Relaxed structures from a DFT study of CCO adsorbed on Rh(111)

They can include metastable forms and reference structures, such as a clean host or a free molecule. Learned potentials proposed many of the starting structures, and made any amorphous part.

A slab (C2ORh64), relaxed in rev-vdW-DF2 with the first 32 atoms held:
67
Lattice="10.7803 0 0 -5.3901 9.336 0 0 0 22.5" pbc="T T F"
Rh 0 1.556 6
Rh 2.695 1.556 6
Rh 5.39 1.556 6
Rh 8.085 1.556 6
Rh -1.347 3.89 6
Rh 1.347 3.89 6
Rh 4.043 3.89 6
Rh 6.738 3.89 6
Rh -2.695 6.224 6
Rh 0 6.224 6
Rh 2.695 6.224 6
Rh 5.39 6.224 6
Rh -4.043 8.558 6
Rh -1.348 8.558 6
Rh 1.348 8.558 6
Rh 4.043 8.558 6
Rh 1.347 0.778 8.2
Rh 4.043 0.778 8.2
Rh 6.738 0.778 8.2
Rh 9.433 0.778 8.2
Rh 0 3.112 8.2
Rh 2.695 3.112 8.2
Rh 5.39 3.112 8.2
Rh 8.085 3.112 8.2
Rh -1.347 5.446 8.2
Rh 1.347 5.446 8.2
Rh 4.043 5.446 8.2
Rh 6.738 5.446 8.2
Rh -2.695 7.78 8.2
Rh 0 7.78 8.2
Rh 2.695 7.78 8.2
Rh 5.39 7.78 8.2
Rh 10.771 0 10.361
Rh 1.342 2.342 10.36
Rh 4.038 2.338 10.37
Rh 6.733 2.334 10.364
Rh 9.425 2.34 10.367
Rh 0 4.678 10.38
Rh 2.684 4.681 10.37
Rh 5.383 4.672 10.363
Rh 8.082 4.671 10.365
Rh -1.343 7.002 10.376
Rh 1.343 7.006 10.354
Rh 4.032 7.007 10.365
Rh 6.734 7.003 10.37
Rh -2.692 9.335 10.36
Rh 0.001 9.327 10.372
Rh 2.692 9.329 10.372
Rh -0.004 1.561 12.526
Rh 2.688 1.562 12.528
Rh 5.384 1.565 12.535
Rh 8.075 1.561 12.536
Rh -1.367 3.885 12.535
Rh 1.341 3.857 12.528
Rh 4.038 3.89 12.537
Rh 6.728 3.892 12.528
Rh -2.717 6.221 12.535
Rh 5.385 6.228 12.539
Rh -4.051 8.563 12.528
Rh -1.394 8.584 12.528
Rh 4.072 8.582 12.528
Rh -0.056 6.203 12.64
Rh 2.747 6.199 12.616
Rh 1.34 8.62 12.619
C 1.428 7.047 13.803
C 0.486 6.514 14.684
O 0.028 6.259 15.742

A slab (C2ORh64), relaxed in rev-vdW-DF2 with the first 32 atoms held:
67
Lattice="10.7803 0 0 -5.3901 9.336 0 0 0 22.5" pbc="T T F"
Rh 0 1.556 6
Rh 2.695 1.556 6
Rh 5.39 1.556 6
Rh 8.085 1.556 6
Rh -1.347 3.89 6
Rh 1.347 3.89 6
Rh 4.043 3.89 6
Rh 6.738 3.89 6
Rh -2.695 6.224 6
Rh 0 6.224 6
Rh 2.695 6.224 6
Rh 5.39 6.224 6
Rh -4.043 8.558 6
Rh -1.348 8.558 6
Rh 1.348 8.558 6
Rh 4.043 8.558 6
Rh 1.347 0.778 8.2
Rh 4.043 0.778 8.2
Rh 6.738 0.778 8.2
Rh 9.433 0.778 8.2
Rh 0 3.112 8.2
Rh 2.695 3.112 8.2
Rh 5.39 3.112 8.2
Rh 8.085 3.112 8.2
Rh -1.347 5.446 8.2
Rh 1.347 5.446 8.2
Rh 4.043 5.446 8.2
Rh 6.738 5.446 8.2
Rh -2.695 7.78 8.2
Rh 0 7.78 8.2
Rh 2.695 7.78 8.2
Rh 5.39 7.78 8.2
Rh 2.689 0.003 10.363
Rh 5.388 0.006 10.367
Rh 8.081 0.005 10.37
Rh 10.772 0.005 10.366
Rh 1.339 2.338 10.366
Rh 4.042 2.336 10.365
Rh 6.738 2.34 10.371
Rh 9.424 2.339 10.369
Rh -0.006 4.67 10.37
Rh 2.691 4.672 10.367
Rh 5.387 4.67 10.367
Rh 8.08 4.665 10.371
Rh -1.354 7.001 10.367
Rh 1.344 7.004 10.366
Rh 4.037 7.003 10.367
Rh 6.736 7.002 10.365
Rh 0.031 1.538 12.538
Rh 5.346 1.542 12.537
Rh 2.689 1.562 12.528
Rh 1.337 3.895 12.53
Rh 4.038 3.894 12.53
Rh -0.008 6.223 12.528
Rh 2.688 6.228 12.534
Rh 5.384 6.226 12.53
Rh -2.705 6.269 12.537
Rh -4.051 8.56 12.528
Rh -1.348 8.558 12.53
Rh 1.344 8.566 12.528
Rh 4.033 8.565 12.53
Rh 8.085 1.531 12.609
Rh -1.326 3.903 12.607
Rh 6.697 3.913 12.614
C 8.069 3.122 13.866
C 8.088 3.129 15.2
O 8.106 3.134 16.363

A slab (C2ORh64), relaxed in rev-vdW-DF2 with the first 32 atoms held:
67
Lattice="10.7803 0 0 -5.3901 9.336 0 0 0 22.5" pbc="T T F"
Rh 0 1.556 6
Rh 2.695 1.556 6
Rh 5.39 1.556 6
Rh 8.085 1.556 6
Rh -1.347 3.89 6
Rh 1.347 3.89 6
Rh 4.043 3.89 6
Rh 6.738 3.89 6
Rh -2.695 6.224 6
Rh 0 6.224 6
Rh 2.695 6.224 6
Rh 5.39 6.224 6
Rh -4.043 8.558 6
Rh -1.348 8.558 6
Rh 1.348 8.558 6
Rh 4.043 8.558 6
Rh 1.347 0.778 8.2
Rh 4.043 0.778 8.2
Rh 6.738 0.778 8.2
Rh 9.433 0.778 8.2
Rh 0 3.112 8.2
Rh 2.695 3.112 8.2
Rh 5.39 3.112 8.2
Rh 8.085 3.112 8.2
Rh -1.347 5.446 8.2
Rh 1.347 5.446 8.2
Rh 4.043 5.446 8.2
Rh 6.738 5.446 8.2
Rh -2.695 7.78 8.2
Rh 0 7.78 8.2
Rh 2.695 7.78 8.2
Rh 5.39 7.78 8.2
Rh 0.005 0.002 10.373
Rh 2.689 0.003 10.35
Rh 5.379 0.001 10.37
Rh 8.08 0.001 10.371
Rh -1.345 2.332 10.36
Rh 1.349 2.329 10.373
Rh 4.035 2.328 10.379
Rh 6.728 2.334 10.361
Rh -2.7 4.676 10.361
Rh -0.004 4.671 10.371
Rh 2.691 4.669 10.365
Rh 5.382 4.673 10.366
Rh -4.041 7.011 10.378
Rh -1.354 7.011 10.37
Rh 1.342 7.005 10.363
Rh 4.04 7.005 10.364
Rh -0.043 1.58 12.527
Rh 5.414 1.575 12.527
Rh 8.076 1.56 12.528
Rh -1.356 3.895 12.528
Rh 1.343 3.899 12.534
Rh 4.034 3.899 12.535
Rh 6.732 3.893 12.525
Rh -2.7 6.193 12.527
Rh -0.003 6.224 12.536
Rh 2.688 6.227 12.529
Rh 5.378 6.226 12.534
Rh 1.346 8.56 12.536
Rh 4.032 8.557 12.534
Rh 2.685 1.603 12.607
Rh -4.09 8.542 12.605
Rh -1.309 8.535 12.602
C -2.694 9.332 13.831
C -2.695 9.315 15.168
O -2.698 9.296 16.331

A slab (C2ORh64), relaxed in rev-vdW-DF2 with the first 32 atoms held:
67
Lattice="10.7803 0 0 -5.3901 9.336 0 0 0 22.5" pbc="T T F"
Rh 0 1.556 6
Rh 2.695 1.556 6
Rh 5.39 1.556 6
Rh 8.085 1.556 6
Rh -1.347 3.89 6
Rh 1.347 3.89 6
Rh 4.043 3.89 6
Rh 6.738 3.89 6
Rh -2.695 6.224 6
Rh 0 6.224 6
Rh 2.695 6.224 6
Rh 5.39 6.224 6
Rh -4.043 8.558 6
Rh -1.348 8.558 6
Rh 1.348 8.558 6
Rh 4.043 8.558 6
Rh 1.347 0.778 8.2
Rh 4.043 0.778 8.2
Rh 6.738 0.778 8.2
Rh 9.433 0.778 8.2
Rh 0 3.112 8.2
Rh 2.695 3.112 8.2
Rh 5.39 3.112 8.2
Rh 8.085 3.112 8.2
Rh -1.347 5.446 8.2
Rh 1.347 5.446 8.2
Rh 4.043 5.446 8.2
Rh 6.738 5.446 8.2
Rh -2.695 7.78 8.2
Rh 0 7.78 8.2
Rh 2.695 7.78 8.2
Rh 5.39 7.78 8.2
Rh 5.381 0.001 10.377
Rh 8.082 0.007 10.368
Rh 10.776 0.005 10.362
Rh 1.348 2.333 10.365
Rh 4.038 2.331 10.366
Rh 6.736 2.337 10.366
Rh 9.43 2.337 10.367
Rh -2.698 4.671 10.364
Rh -0.008 4.676 10.365
Rh 2.69 4.673 10.361
Rh 5.39 4.674 10.365
Rh -4.041 7.009 10.37
Rh -1.359 7.007 10.37
Rh 1.338 7.009 10.365
Rh 4.042 7.006 10.364
Rh -2.702 9.331 10.372
Rh 0.001 1.558 12.53
Rh 2.69 1.609 12.536
Rh 5.391 1.568 12.528
Rh 8.084 1.565 12.533
Rh -1.354 3.903 12.53
Rh 1.341 3.893 12.526
Rh 4.045 3.893 12.527
Rh 6.742 3.907 12.528
Rh 0.04 6.207 12.537
Rh 2.693 6.232 12.526
Rh 5.345 6.209 12.533
Rh 1.353 8.566 12.532
Rh 4.048 8.565 12.53
Rh -2.694 6.198 12.625
Rh -4.084 8.585 12.632
Rh -1.297 8.587 12.659
C -2.789 7.745 13.85
C -1.862 8.273 14.731
O -1.379 8.549 15.773
